Relaxed structures from a DFT study of an adlayer of MeCp on Sc/Si-terminated ScSi(010) (axes c < a < b)

They can include metastable forms and reference structures, such as a clean host or a free molecule. Learned potentials proposed many of the starting structures, and made any amorphous part.

A slab (C12H14Sc44Si44), relaxed in rev-vdW-DF2 with the first 44 atoms held:
114
Lattice="13.552 0 0 -4.034 11.804 0 0 0 27.5" pbc="T T F"
Sc 0.741 0.536 6
Sc 8.998 1.61 6
Sc 3.703 2.683 6
Sc 11.96 3.756 6
Sc 6.666 4.829 6
Sc 1.371 5.902 6
Sc 9.628 6.975 6
Sc 4.334 8.048 6
Sc -0.961 9.121 6
Sc 7.296 10.194 6
Sc 2.001 11.267 6
Si 3.388 0 6.562
Si 11.645 1.073 6.562
Si 6.35 2.146 6.562
Si 1.056 3.219 6.562
Si 9.313 4.292 6.562
Si 4.018 5.365 6.562
Si -1.276 6.439 6.562
Si 6.981 7.512 6.562
Si 1.686 8.585 6.562
Si 9.943 9.658 6.562
Si 4.649 10.731 6.562
Si 10.164 0 8.182
Si 4.869 1.073 8.182
Si -0.425 2.146 8.182
Si 7.832 3.219 8.182
Si 2.537 4.292 8.182
Si 10.794 5.365 8.182
Si 5.5 6.439 8.182
Si 0.205 7.512 8.182
Si 8.462 8.585 8.182
Si 3.167 9.658 8.182
Si -2.127 10.731 8.182
Sc 7.517 0.536 8.744
Sc 2.222 1.61 8.744
Sc 10.479 2.683 8.744
Sc 5.184 3.756 8.744
Sc -0.11 4.829 8.744
Sc 8.147 5.902 8.744
Sc 2.852 6.975 8.744
Sc -2.442 8.048 8.744
Sc 5.815 9.121 8.744
Sc 0.52 10.194 8.744
Sc 8.777 11.267 8.744
Sc 4.875 1.077 10.932
Sc -0.422 2.153 10.937
Sc 7.827 3.209 10.932
Sc 2.532 4.294 10.936
Sc 5.493 6.442 10.931
Sc 8.458 8.585 10.923
Sc -2.127 10.73 10.929
Sc 10.801 5.37 10.953
Sc 0.194 7.505 10.954
Sc 3.178 9.664 10.955
Sc 6.123 11.798 10.957
Si 7.524 0.525 11.525
Si 2.218 1.608 11.496
Si 10.48 2.682 11.487
Si 5.185 3.757 11.494
Si -0.12 4.84 11.529
Si 8.149 5.903 11.477
Si 2.845 6.98 11.489
Si -2.437 8.043 11.521
Si 5.806 9.13 11.525
Si 0.525 10.193 11.479
Si 8.773 11.263 11.496
Si 8.999 1.625 13.129
Si 11.958 3.744 13.146
Si 9.611 6.973 13.109
Si 4.326 8.042 13.142
Si -0.952 9.132 13.118
Si 7.31 10.19 13.129
Si 1.992 11.267 13.144
Si 0.735 0.53 13.166
Si 3.705 2.683 13.158
Si 6.671 4.83 13.159
Si 1.374 5.906 13.152
Sc 11.638 1.072 13.611
Sc 6.351 2.15 13.565
Sc 1.06 3.214 13.565
Sc 9.314 4.299 13.573
Sc 4.017 5.369 13.559
Sc 6.984 7.509 13.552
Sc 1.68 8.587 13.592
Sc 9.948 9.64 13.588
Sc -0.644 11.802 13.552
Sc -1.304 6.457 13.954
Sc 4.652 10.733 13.96
H 11.835 0.064 15.766
H 10.75 1.56 15.765
H 9.599 8.564 15.772
H -2.461 9.628 15.805
C -2.095 7.524 16.139
C 5.701 11.488 16.141
C 8.38 0.117 16.182
C 10.947 0.561 16.219
H 8.056 1.156 16.208
C -1.4 5.324 16.24
H 9.97 5.859 16.201
C 11.015 6.171 16.162
C -0.672 7.496 16.18
H -0.034 8.379 16.236
C -2.961 8.739 16.247
H 6.576 9.432 16.2
C 4.343 9.629 16.247
C 5.69 10.064 16.177
C 3.513 10.777 16.25
H -1.417 4.239 16.286
H 0.783 5.802 16.307
C -0.247 6.143 16.25
H 4.014 8.595 16.303
H 2.427 10.788 16.307
H 11.244 0.778 17.259
H 10.371 9.009 17.294

A slab (C18H21Sc44Si44), relaxed in rev-vdW-DF2 with the first 44 atoms held:
127
Lattice="13.552 0 0 -4.034 11.804 0 0 0 27.5" pbc="T T F"
Sc 0.741 0.536 6
Sc 8.998 1.61 6
Sc 3.703 2.683 6
Sc 11.96 3.756 6
Sc 6.666 4.829 6
Sc 1.371 5.902 6
Sc 9.628 6.975 6
Sc 4.334 8.048 6
Sc -0.961 9.121 6
Sc 7.296 10.194 6
Sc 2.001 11.267 6
Si 3.388 0 6.562
Si 11.645 1.073 6.562
Si 6.35 2.146 6.562
Si 1.056 3.219 6.562
Si 9.313 4.292 6.562
Si 4.018 5.365 6.562
Si -1.276 6.439 6.562
Si 6.981 7.512 6.562
Si 1.686 8.585 6.562
Si 9.943 9.658 6.562
Si 4.649 10.731 6.562
Si 10.164 0 8.182
Si 4.869 1.073 8.182
Si -0.425 2.146 8.182
Si 7.832 3.219 8.182
Si 2.537 4.292 8.182
Si 10.794 5.365 8.182
Si 5.5 6.439 8.182
Si 0.205 7.512 8.182
Si 8.462 8.585 8.182
Si 3.167 9.658 8.182
Si -2.127 10.731 8.182
Sc 7.517 0.536 8.744
Sc 2.222 1.61 8.744
Sc 10.479 2.683 8.744
Sc 5.184 3.756 8.744
Sc -0.11 4.829 8.744
Sc 8.147 5.902 8.744
Sc 2.852 6.975 8.744
Sc -2.442 8.048 8.744
Sc 5.815 9.121 8.744
Sc 0.52 10.194 8.744
Sc 8.777 11.267 8.744
Sc 10.184 0.013 10.95
Sc 7.827 3.229 10.929
Sc 10.786 5.362 10.929
Sc 0.205 7.511 10.918
Sc 8.469 8.591 10.933
Sc 3.169 9.655 10.912
Sc 4.859 1.076 10.958
Sc -0.428 2.135 10.955
Sc 2.546 4.29 10.956
Sc 5.493 6.433 10.953
Sc -2.121 10.737 10.956
Si 7.52 0.538 11.467
Si 2.227 1.606 11.533
Si 10.486 2.678 11.518
Si 5.167 3.759 11.536
Si -0.11 4.821 11.476
Si 8.131 5.901 11.496
Si 2.855 6.965 11.514
Si -2.44 8.052 11.482
Si 5.827 9.132 11.468
Si 0.522 10.199 11.52
Si 8.787 11.281 11.526
Si 0.75 0.538 13.144
Si 8.978 1.613 13.107
Si 3.696 2.69 13.15
Si 11.961 3.767 13.133
Si 1.352 5.902 13.121
Si 4.347 8.075 13.08
Si -0.953 9.096 13.118
Si 7.31 10.186 13.13
Si 2.036 11.258 13.103
Si 6.656 4.825 13.162
Si 9.622 6.98 13.162
Sc -1.279 6.437 13.545
Sc 6.357 2.129 13.599
Sc 1.045 3.228 13.595
Sc 9.301 4.293 13.558
Sc 6.969 7.516 13.578
Sc 1.707 8.577 13.571
Sc 9.96 9.653 13.583
Sc 4.667 10.733 13.579
Sc 11.625 1.093 13.963
Sc 3.984 5.441 13.99
Sc -0.61 11.746 13.965
H 5.366 2.58 15.641
H 2.97 8.809 15.593
H 5.608 10.2 15.714
H 6.522 1.163 15.827
H 4.446 11.633 15.767
H 1.443 7.823 15.874
C 10.553 0.32 16.135
H 9.529 2.304 16.148
C 4.712 6.619 16.14
C 3.291 6.738 16.128
H 5.41 7.459 16.144
H 1.56 10.568 16.124
C 0.594 11.065 16.147
C 4.455 0.672 16.154
C 3.052 0.92 16.231
C 5.594 1.647 16.202
C 10.46 1.74 16.155
C 11.767 2.273 16.245
C 2.762 5.428 16.249
C 2.495 7.999 16.195
H -0.868 9.38 16.242
C -0.673 10.449 16.221
C 5.363 11.172 16.202
C 7.901 11.789 16.209
C 12.68 1.191 16.274
H 2.569 1.891 16.307
H 12.022 3.328 16.29
H 1.701 5.187 16.308
C 5.047 5.249 16.294
H 8.297 10.776 16.261
C -1.651 11.47 16.265
H 0.206 1.274 16.369
C 3.838 4.516 16.359
H 6.054 4.845 16.359
H -2.722 11.32 16.368
H 3.741 3.451 16.52
H 5.829 1.984 17.226
H 2.418 8.401 17.22
H 5.086 10.913 17.238

A slab (C18H21Sc44Si44), relaxed in rev-vdW-DF2 with the first 44 atoms held:
127
Lattice="13.552 0 0 -4.034 11.804 0 0 0 27.5" pbc="T T F"
Sc 0.741 0.536 6
Sc 8.998 1.61 6
Sc 3.703 2.683 6
Sc 11.96 3.756 6
Sc 6.666 4.829 6
Sc 1.371 5.902 6
Sc 9.628 6.975 6
Sc 4.334 8.048 6
Sc -0.961 9.121 6
Sc 7.296 10.194 6
Sc 2.001 11.267 6
Si 3.388 0 6.562
Si 11.645 1.073 6.562
Si 6.35 2.146 6.562
Si 1.056 3.219 6.562
Si 9.313 4.292 6.562
Si 4.018 5.365 6.562
Si -1.276 6.439 6.562
Si 6.981 7.512 6.562
Si 1.686 8.585 6.562
Si 9.943 9.658 6.562
Si 4.649 10.731 6.562
Si 10.164 0 8.182
Si 4.869 1.073 8.182
Si -0.425 2.146 8.182
Si 7.832 3.219 8.182
Si 2.537 4.292 8.182
Si 10.794 5.365 8.182
Si 5.5 6.439 8.182
Si 0.205 7.512 8.182
Si 8.462 8.585 8.182
Si 3.167 9.658 8.182
Si -2.127 10.731 8.182
Sc 7.517 0.536 8.744
Sc 2.222 1.61 8.744
Sc 10.479 2.683 8.744
Sc 5.184 3.756 8.744
Sc -0.11 4.829 8.744
Sc 8.147 5.902 8.744
Sc 2.852 6.975 8.744
Sc -2.442 8.048 8.744
Sc 5.815 9.121 8.744
Sc 0.52 10.194 8.744
Sc 8.777 11.267 8.744
Sc 4.881 1.074 10.924
Sc 7.841 3.209 10.923
Sc 8.46 8.593 10.915
Sc 3.164 9.647 10.941
Sc -2.129 10.729 10.912
Sc 10.173 0.005 10.955
Sc -0.433 2.151 10.954
Sc 2.541 4.306 10.958
Sc 10.809 5.364 10.952
Sc 5.48 6.428 10.952
Sc 0.202 7.502 10.96
Si 7.532 0.537 11.501
Si 2.225 1.614 11.465
Si 10.5 2.68 11.535
Si 5.179 3.758 11.517
Si -0.111 4.835 11.534
Si 8.147 5.901 11.455
Si 2.845 6.96 11.542
Si -2.444 8.043 11.516
Si 5.802 9.111 11.482
Si 0.522 10.192 11.477
Si 8.773 11.277 11.514
Si 0.766 0.533 13.107
Si 3.701 2.661 13.116
Si 6.693 4.829 13.087
Si 9.59 6.986 13.106
Si -0.969 9.15 13.098
Si 7.287 10.176 13.102
Si 9.008 1.612 13.158
Si 11.97 3.769 13.15
Si 1.365 5.895 13.158
Si 4.321 8.044 13.169
Si 2.008 11.267 13.164
Sc 3.389 0 13.532
Sc 6.361 2.16 13.58
Sc 1.068 3.2 13.596
Sc 9.314 4.31 13.562
Sc 6.968 7.503 13.556
Sc 1.66 8.597 13.614
Sc 9.929 9.667 13.574
Sc 4.662 10.725 13.583
Sc 11.696 1.039 13.962
Sc 4.069 5.296 13.988
Sc -1.344 6.508 13.971
H 6.936 3.228 15.642
H 1.766 7.499 15.652
H 8.687 9.556 15.68
H -3.336 10.561 15.82
H 5.506 2.094 15.853
H 0.822 9.063 15.861
C 5.052 4.189 16.126
C -1.603 7.932 16.137
H -1.731 9.01 16.097
C 8.398 11.656 16.129
C 12.981 1.161 16.177
H 0.495 1.386 16.209
C 5.993 3.031 16.203
C 3.638 4.107 16.23
C 5.391 5.574 16.156
H 6.41 5.965 16.163
C 10.93 6.961 16.211
H 9.861 7.148 16.217
C -0.34 7.28 16.166
C 0.964 8.02 16.22
C 9.19 10.393 16.215
H 6.272 10.967 16.217
C 6.981 11.796 16.169
C 10.702 1.376 16.263
H 9.701 1.796 16.33
C 11.921 2.094 16.269
H 3.07 3.178 16.277
H 12.042 3.167 16.347
C 3.116 5.417 16.346
C 11.548 5.691 16.279
C -0.594 5.879 16.263
C 4.198 6.329 16.301
H 11.022 4.747 16.397
H 0.146 5.089 16.366
H 4.136 7.411 16.373
H 2.072 5.663 16.492
H 6.313 2.818 17.236
H 1.361 8.115 17.245
H 9.331 10.043 17.252

A slab (C18H21Sc44Si44), relaxed in rev-vdW-DF2 with the first 44 atoms held:
127
Lattice="13.552 0 0 -4.034 11.804 0 0 0 27.5" pbc="T T F"
Sc 0.741 0.536 6
Sc 8.998 1.61 6
Sc 3.703 2.683 6
Sc 11.96 3.756 6
Sc 6.666 4.829 6
Sc 1.371 5.902 6
Sc 9.628 6.975 6
Sc 4.334 8.048 6
Sc -0.961 9.121 6
Sc 7.296 10.194 6
Sc 2.001 11.267 6
Si 3.388 0 6.562
Si 11.645 1.073 6.562
Si 6.35 2.146 6.562
Si 1.056 3.219 6.562
Si 9.313 4.292 6.562
Si 4.018 5.365 6.562
Si -1.276 6.439 6.562
Si 6.981 7.512 6.562
Si 1.686 8.585 6.562
Si 9.943 9.658 6.562
Si 4.649 10.731 6.562
Si 10.164 0 8.182
Si 4.869 1.073 8.182
Si -0.425 2.146 8.182
Si 7.832 3.219 8.182
Si 2.537 4.292 8.182
Si 10.794 5.365 8.182
Si 5.5 6.439 8.182
Si 0.205 7.512 8.182
Si 8.462 8.585 8.182
Si 3.167 9.658 8.182
Si -2.127 10.731 8.182
Sc 7.517 0.536 8.744
Sc 2.222 1.61 8.744
Sc 10.479 2.683 8.744
Sc 5.184 3.756 8.744
Sc -0.11 4.829 8.744
Sc 8.147 5.902 8.744
Sc 2.852 6.975 8.744
Sc -2.442 8.048 8.744
Sc 5.815 9.121 8.744
Sc 0.52 10.194 8.744
Sc 8.777 11.267 8.744
Sc -0.423 2.152 10.908
Sc 7.831 3.217 10.93
Sc 2.543 4.294 10.924
Sc 5.506 6.442 10.935
Sc 8.466 8.576 10.925
Sc 6.108 11.798 10.945
Sc 4.861 1.062 10.957
Sc 10.809 5.377 10.953
Sc 0.2 7.512 10.957
Sc 3.17 9.671 10.963
Sc -2.122 10.729 10.951
Si 7.501 0.527 11.534
Si 2.231 1.604 11.516
Si 10.477 2.687 11.464
Si 5.188 3.745 11.494
Si -0.107 4.836 11.524
Si 8.161 5.903 11.492
Si 2.855 6.985 11.488
Si -2.423 8.05 11.523
Si 5.806 9.128 11.519
Si 0.512 10.199 11.534
Si 8.765 11.264 11.452
Si 0.692 0.547 13.064
Si 8.999 1.639 13.099
Si 3.716 2.68 13.137
Si 11.958 3.723 13.108
Si 1.394 5.895 13.135
Si 9.641 6.991 13.13
Si -0.955 9.111 13.145
Si 7.324 10.189 13.111
Si 6.676 4.824 13.166
Si 4.335 8.05 13.152
Si 1.97 11.27 13.159
Sc 11.622 1.065 13.55
Sc 6.364 2.143 13.614
Sc 1.061 3.203 13.567
Sc 9.328 4.308 13.601
Sc 4.026 5.366 13.552
Sc 6.998 7.513 13.552
Sc 1.695 8.574 13.601
Sc 9.948 9.682 13.578
Sc 4.696 10.768 13.946
Sc 3.255 0.018 14.002
Sc -1.252 6.373 13.972
H 9.047 5.531 15.649
H 0.486 2.292 15.67
H 6.227 1.008 15.757
H 7.669 2.127 15.82
H 2.041 3.272 15.772
H 9.916 3.927 15.913
C 9.527 0.081 16.115
H 10.122 0.997 16.129
C 2.253 1.147 16.129
H -1.034 3.906 16.145
H -3.381 11.394 16.053
C -2.317 11.634 16.104
C 8.104 0.043 16.155
C 1.466 2.414 16.188
C -1.141 4.986 16.167
C 9.83 4.991 16.232
C 11.164 5.669 16.155
C -0.103 5.937 16.247
C -2.107 7.064 16.229
C 4.876 9.684 16.246
H 7.03 10.264 16.19
C 3.697 10.475 16.224
C 5.984 10.556 16.186
C 3.656 1.026 16.295
C 7.194 1.225 16.257
H 0.962 5.728 16.28
C -0.695 7.224 16.28
H 10.697 7.852 16.299
H 4.91 8.599 16.312
H -1.364 9.64 16.332
H 2.681 10.096 16.32
C -1.256 10.715 16.271
H 4.337 1.867 16.405
H -0.151 8.159 16.386
C -0.051 11.449 16.384
H 0.936 11.036 16.561
H 1.207 2.709 17.219
H 6.94 1.479 17.302
H 9.437 4.944 17.262

A slab (C18H21Sc44Si44), relaxed in rev-vdW-DF2 with the first 44 atoms held:
127
Lattice="13.552 0 0 -4.034 11.804 0 0 0 27.5" pbc="T T F"
Sc 0.741 0.536 6
Sc 8.998 1.61 6
Sc 3.703 2.683 6
Sc 11.96 3.756 6
Sc 6.666 4.829 6
Sc 1.371 5.902 6
Sc 9.628 6.975 6
Sc 4.334 8.048 6
Sc -0.961 9.121 6
Sc 7.296 10.194 6
Sc 2.001 11.267 6
Si 3.388 0 6.562
Si 11.645 1.073 6.562
Si 6.35 2.146 6.562
Si 1.056 3.219 6.562
Si 9.313 4.292 6.562
Si 4.018 5.365 6.562
Si -1.276 6.439 6.562
Si 6.981 7.512 6.562
Si 1.686 8.585 6.562
Si 9.943 9.658 6.562
Si 4.649 10.731 6.562
Si 10.164 0 8.182
Si 4.869 1.073 8.182
Si -0.425 2.146 8.182
Si 7.832 3.219 8.182
Si 2.537 4.292 8.182
Si 10.794 5.365 8.182
Si 5.5 6.439 8.182
Si 0.205 7.512 8.182
Si 8.462 8.585 8.182
Si 3.167 9.658 8.182
Si -2.127 10.731 8.182
Sc 7.517 0.536 8.744
Sc 2.222 1.61 8.744
Sc 10.479 2.683 8.744
Sc 5.184 3.756 8.744
Sc -0.11 4.829 8.744
Sc 8.147 5.902 8.744
Sc 2.852 6.975 8.744
Sc -2.442 8.048 8.744
Sc 5.815 9.121 8.744
Sc 0.52 10.194 8.744
Sc 8.777 11.267 8.744
Sc 7.826 3.228 10.932
Sc 10.782 5.36 10.928
Sc 0.206 7.513 10.909
Sc 8.463 8.592 10.933
Sc 3.166 9.653 10.911
Sc 10.185 0.008 10.951
Sc 4.857 1.076 10.959
Sc -0.424 2.136 10.961
Sc 2.547 4.287 10.959
Sc 5.493 6.428 10.957
Sc -2.125 10.742 10.955
Si 7.523 0.537 11.464
Si 2.227 1.609 11.546
Si 10.487 2.674 11.518
Si 5.165 3.753 11.549
Si -0.114 4.821 11.47
Si 8.129 5.899 11.498
Si 2.859 6.97 11.505
Si -2.445 8.051 11.474
Si 5.821 9.127 11.474
Si 0.517 10.201 11.508
Si 8.79 11.285 11.533
Si 8.982 1.608 13.11
Si 11.96 3.769 13.13
Si 1.349 5.916 13.081
Si 4.335 8.074 13.105
Si -0.959 9.094 13.1
Si 7.308 10.186 13.129
Si 2.037 11.252 13.082
Si 0.757 0.546 13.161
Si 3.695 2.676 13.173
Si 6.653 4.821 13.174
Si 9.623 6.98 13.16
Sc -1.279 6.44 13.532
Sc 6.364 2.115 13.602
Sc 1.039 3.259 13.638
Sc 9.302 4.292 13.557
Sc 6.975 7.516 13.572
Sc 1.69 8.582 13.558
Sc 9.959 9.654 13.581
Sc 4.661 10.727 13.584
Sc 11.628 1.092 13.965
Sc 3.969 5.422 13.981
Sc -0.598 11.716 13.979
H 0.647 4.789 15.6
H 6.652 0.881 15.658
H 5.67 10.163 15.69
H 5.588 2.36 15.829
H 4.483 11.567 15.809
H 1.514 10.238 16.046
C 10.585 0.289 16.143
H 1.515 3.274 16.122
C 2.948 6.468 16.082
H 2.166 7.23 16.051
C 0.601 10.833 16.094
C 4.599 0.452 16.159
C 5.805 1.342 16.214
C 10.46 1.707 16.166
H 9.516 2.249 16.162
C 11.754 2.27 16.246
C 2.721 5.065 16.187
C 4.345 6.7 16.176
H 4.823 7.677 16.16
H -1.016 9.299 16.196
C -0.721 10.344 16.2
C 5.418 11.116 16.211
C 7.941 11.79 16.205
C 3.233 0.828 16.3
C 12.692 1.209 16.267
H 0.218 1.313 16.349
H 11.984 3.331 16.29
C 1.403 4.363 16.298
C 3.991 4.448 16.329
C 4.992 5.449 16.322
H 8.362 10.787 16.254
C -1.59 11.452 16.316
H 2.865 1.838 16.435
H 6.061 5.285 16.429
H 4.144 3.39 16.492
H -2.667 11.404 16.453
H 6.175 1.499 17.242
H 5.169 10.825 17.245
H 0.962 4.442 17.307

A slab (C24H28Sc44Si44), relaxed in rev-vdW-DF2 with the first 44 atoms held:
140
Lattice="13.552 0 0 -4.034 11.804 0 0 0 27.5" pbc="T T F"
Sc 0.741 0.536 6
Sc 8.998 1.61 6
Sc 3.703 2.683 6
Sc 11.96 3.756 6
Sc 6.666 4.829 6
Sc 1.371 5.902 6
Sc 9.628 6.975 6
Sc 4.334 8.048 6
Sc -0.961 9.121 6
Sc 7.296 10.194 6
Sc 2.001 11.267 6
Si 3.388 0 6.562
Si 11.645 1.073 6.562
Si 6.35 2.146 6.562
Si 1.056 3.219 6.562
Si 9.313 4.292 6.562
Si 4.018 5.365 6.562
Si -1.276 6.439 6.562
Si 6.981 7.512 6.562
Si 1.686 8.585 6.562
Si 9.943 9.658 6.562
Si 4.649 10.731 6.562
Si 10.164 0 8.182
Si 4.869 1.073 8.182
Si -0.425 2.146 8.182
Si 7.832 3.219 8.182
Si 2.537 4.292 8.182
Si 10.794 5.365 8.182
Si 5.5 6.439 8.182
Si 0.205 7.512 8.182
Si 8.462 8.585 8.182
Si 3.167 9.658 8.182
Si -2.127 10.731 8.182
Sc 7.517 0.536 8.744
Sc 2.222 1.61 8.744
Sc 10.479 2.683 8.744
Sc 5.184 3.756 8.744
Sc -0.11 4.829 8.744
Sc 8.147 5.902 8.744
Sc 2.852 6.975 8.744
Sc -2.442 8.048 8.744
Sc 5.815 9.121 8.744
Sc 0.52 10.194 8.744
Sc 8.777 11.267 8.744
Sc 10.144 0.002 10.94
Sc -0.421 2.151 10.909
Sc 7.823 3.223 10.902
Sc 10.817 5.384 10.946
Sc 8.468 8.588 10.926
Sc 4.85 1.056 10.96
Sc 2.55 4.301 10.959
Sc 5.495 6.444 10.954
Sc 0.207 7.501 10.962
Sc 3.17 9.667 10.958
Sc -2.122 10.729 10.96
Si 10.485 2.698 11.435
Si 7.49 0.523 11.522
Si 2.232 1.616 11.52
Si 5.172 3.748 11.519
Si -0.092 4.838 11.534
Si 8.157 5.911 11.464
Si 2.857 6.977 11.538
Si -2.424 8.048 11.514
Si 5.811 9.134 11.492
Si 0.521 10.187 11.55
Si 8.76 11.267 11.457
Si 8.992 1.669 13.024
Si 0.682 0.553 13.057
Si 11.96 3.714 13.094
Si 6.699 4.817 13.078
Si 9.62 7.001 13.116
Si 4.343 8.118 13.097
Si -0.946 9.066 13.137
Si 7.308 10.18 13.118
Si 3.712 2.677 13.155
Si 1.398 5.882 13.163
Si 1.983 11.267 13.186
Sc 11.589 1.063 13.562
Sc 6.372 2.148 13.591
Sc 1.05 3.189 13.6
Sc 9.331 4.321 13.564
Sc 6.967 7.495 13.58
Sc 1.71 8.562 13.647
Sc 9.955 9.688 13.591
Sc 4.13 5.417 13.972
Sc -1.313 6.338 14.006
Sc 4.726 10.902 14.009
Sc -0.802 11.76 13.984
H 7.702 2.534 15.51
H 8.836 5.418 15.553
H 3.1 8.617 15.625
H 2.156 3.053 15.709
H 0.537 2.193 15.768
H 6.331 1.39 15.918
H 10.322 1.448 15.894
H 9.69 3.809 15.858
H 1.72 7.455 15.903
H 5.715 7.541 15.924
H -3.522 11.36 15.944
C 9.711 0.543 15.994
C 5.103 6.64 15.999
C -2.441 11.494 16.03
C 8.287 0.535 16.123
H -1.245 3.797 16.129
H 6.637 5.019 16.087
C 5.595 5.316 16.132
C 10.936 5.552 16.123
H -1.68 9.411 16.109
C -1.474 10.472 16.14
C 2.242 0.948 16.155
C 7.362 1.707 16.177
C 1.552 2.272 16.217
C -1.369 4.876 16.175
C 9.601 4.877 16.163
C 3.679 6.613 16.157
C 2.729 7.768 16.235
H 7.193 10.714 16.208
C 6.153 11.029 16.21
C 3.625 0.683 16.344
C 4.496 4.458 16.33
C -0.348 5.832 16.326
C -2.351 6.946 16.251
H 10.44 7.722 16.311
C -0.209 11.08 16.328
C 3.324 5.257 16.355
H 0.709 5.626 16.41
C -0.949 7.115 16.378
C 5.036 10.195 16.441
C 3.87 11.004 16.389
H 4.538 3.384 16.479
H -0.419 8.047 16.55
H 0.736 10.563 16.48
H 4.384 1.43 16.554
H 2.329 4.899 16.584
H 2.852 10.683 16.591
H 5.07 9.148 16.712
H 7.294 2.154 17.185
H 1.396 2.633 17.249
H 9.175 4.842 17.18
H 2.612 8.156 17.263

A slab (C24H28Sc44Si44), relaxed in rev-vdW-DF2 with the first 44 atoms held:
140
Lattice="13.552 0 0 -4.034 11.804 0 0 0 27.5" pbc="T T F"
Sc 0.741 0.536 6
Sc 8.998 1.61 6
Sc 3.703 2.683 6
Sc 11.96 3.756 6
Sc 6.666 4.829 6
Sc 1.371 5.902 6
Sc 9.628 6.975 6
Sc 4.334 8.048 6
Sc -0.961 9.121 6
Sc 7.296 10.194 6
Sc 2.001 11.267 6
Si 3.388 0 6.562
Si 11.645 1.073 6.562
Si 6.35 2.146 6.562
Si 1.056 3.219 6.562
Si 9.313 4.292 6.562
Si 4.018 5.365 6.562
Si -1.276 6.439 6.562
Si 6.981 7.512 6.562
Si 1.686 8.585 6.562
Si 9.943 9.658 6.562
Si 4.649 10.731 6.562
Si 10.164 0 8.182
Si 4.869 1.073 8.182
Si -0.425 2.146 8.182
Si 7.832 3.219 8.182
Si 2.537 4.292 8.182
Si 10.794 5.365 8.182
Si 5.5 6.439 8.182
Si 0.205 7.512 8.182
Si 8.462 8.585 8.182
Si 3.167 9.658 8.182
Si -2.127 10.731 8.182
Sc 7.517 0.536 8.744
Sc 2.222 1.61 8.744
Sc 10.479 2.683 8.744
Sc 5.184 3.756 8.744
Sc -0.11 4.829 8.744
Sc 8.147 5.902 8.744
Sc 2.852 6.975 8.744
Sc -2.442 8.048 8.744
Sc 5.815 9.121 8.744
Sc 0.52 10.194 8.744
Sc 8.777 11.267 8.744
Sc 7.823 3.227 10.941
Sc 10.777 5.354 10.909
Sc 0.211 7.509 10.911
Sc 8.464 8.6 10.907
Sc 3.18 9.658 10.921
Sc 10.189 0.013 10.966
Sc 4.86 1.084 10.962
Sc -0.435 2.127 10.964
Sc 2.534 4.293 10.961
Sc 5.472 6.436 10.958
Sc -2.117 10.747 10.95
Si -2.429 8.058 11.448
Si 7.528 0.549 11.48
Si 2.219 1.604 11.54
Si 10.474 2.685 11.534
Si 5.164 3.769 11.541
Si -0.131 4.821 11.473
Si 8.108 5.894 11.471
Si 2.852 6.97 11.532
Si 5.831 9.123 11.49
Si 0.524 10.203 11.506
Si 8.798 11.269 11.543
Si 9.614 6.989 12.958
Si 8.98 1.65 13.138
Si 3.689 2.692 13.146
Si 11.957 3.759 13.115
Si 1.298 5.91 13.097
Si 4.355 8.068 13.134
Si -0.949 9.104 13.084
Si 7.325 10.182 13.134
Si 2.038 11.26 13.105
Si 0.757 0.511 13.163
Si 6.637 4.847 13.18
Sc 6.349 2.139 13.611
Sc 1.041 3.23 13.603
Sc -1.372 6.453 13.632
Sc 7.031 7.519 13.616
Sc 1.696 8.578 13.563
Sc 4.669 10.744 13.59
Sc 9.322 4.41 13.669
Sc 9.983 9.563 13.654
Sc 11.633 1.075 13.989
Sc 3.88 5.428 14.02
Sc -0.597 11.743 13.973
H 5.339 2.662 15.622
H 1.04 7.632 15.611
H 5.521 10.193 15.73
H 6.859 6.688 15.842
H 2.538 8.687 15.793
H 4.413 11.668 15.755
H 6.519 1.273 15.877
H 7.29 8.459 15.883
C 10.851 5.79 15.97
C -2.312 7.149 15.99
C 10.535 0.28 16.149
H 11.525 4.942 16.054
C 9.429 5.743 16.056
C 2.865 6.59 16.138
H -1.286 7.504 16.108
C 10.061 7.946 16.109
H 1.642 10.684 16.136
C 4.457 0.735 16.157
C 3.043 0.921 16.233
C 5.567 1.744 16.21
C 10.504 1.703 16.2
H 9.6 2.308 16.21
H 8.817 4.848 16.23
H 1.417 4.888 16.195
C 2.454 5.229 16.19
C 8.951 7.075 16.161
C 1.989 7.797 16.174
C -0.582 10.467 16.235
H 8.22 10.658 16.244
C 0.655 11.137 16.16
C 5.308 11.179 16.206
C 7.867 11.687 16.213
C 12.698 1.05 16.302
H 2.508 1.863 16.305
C 11.835 2.17 16.297
C 4.278 6.607 16.253
H 4.872 7.516 16.279
C 7.513 7.455 16.308
H 10.038 9.02 16.325
H -0.73 9.395 16.279
C -1.603 11.445 16.274
H 0.226 1.089 16.397
H 12.151 3.204 16.395
C 3.606 4.426 16.36
C 4.74 5.272 16.392
H -2.667 11.251 16.38
H 3.611 3.356 16.498
H 5.769 4.95 16.531
H 5.765 2.109 17.233
H 1.673 8.068 17.195
H 5.008 10.939 17.24
H 7.175 7.5 17.358
